Relaxed crystal structures

Y8Ge3Te4Se (R-3m), relaxed in r2SCAN+rVV10:
{"group": "R-3m", "cell": {"a": 8.429, "c": 21.133}, "sites": [["Y", "6c", 0, 0, 0.2401], ["Y", "18h", 0.1625, 0.8375, 0.0932], ["Ge", "9d", 0.5, 0, 0.5], ["Te", "3a", 0, 0, 0], ["Te", "9e", 0.5, 0, 0], ["Se", "3b", 0, 0, 0.5]]}

Y3Te2 (C2/m), relaxed in r2SCAN+rVV10:
{"group": "C2/m", "cell": {"a": 7.207, "b": 12.458, "c": 7.333, "beta": 109.53}, "sites": [["Y", "4i", 0.7229, 0, 0.2207], ["Y", "8j", 0.7494, 0.325, 0.2297], ["Te", "2a", 0, 0, 0], ["Te", "2d", 0, 0.5, 0.5], ["Te", "4h", 0, 0.1586, 0.5]]}

Y5TeSe4 (R-3m), relaxed in r2SCAN+rVV10:
{"group": "R-3m", "cell": {"a": 4.106, "c": 50.658}, "sites": [["Te", "3a", 0, 0, 0], ["Y", "6c", 0, 0, 0.1014], ["Se", "6c", 0, 0, 0.199], ["Y", "6c", 0, 0, 0.2941], ["Se", "6c", 0, 0, 0.4033], ["Y", "3b", 0, 0, 0.5]]}
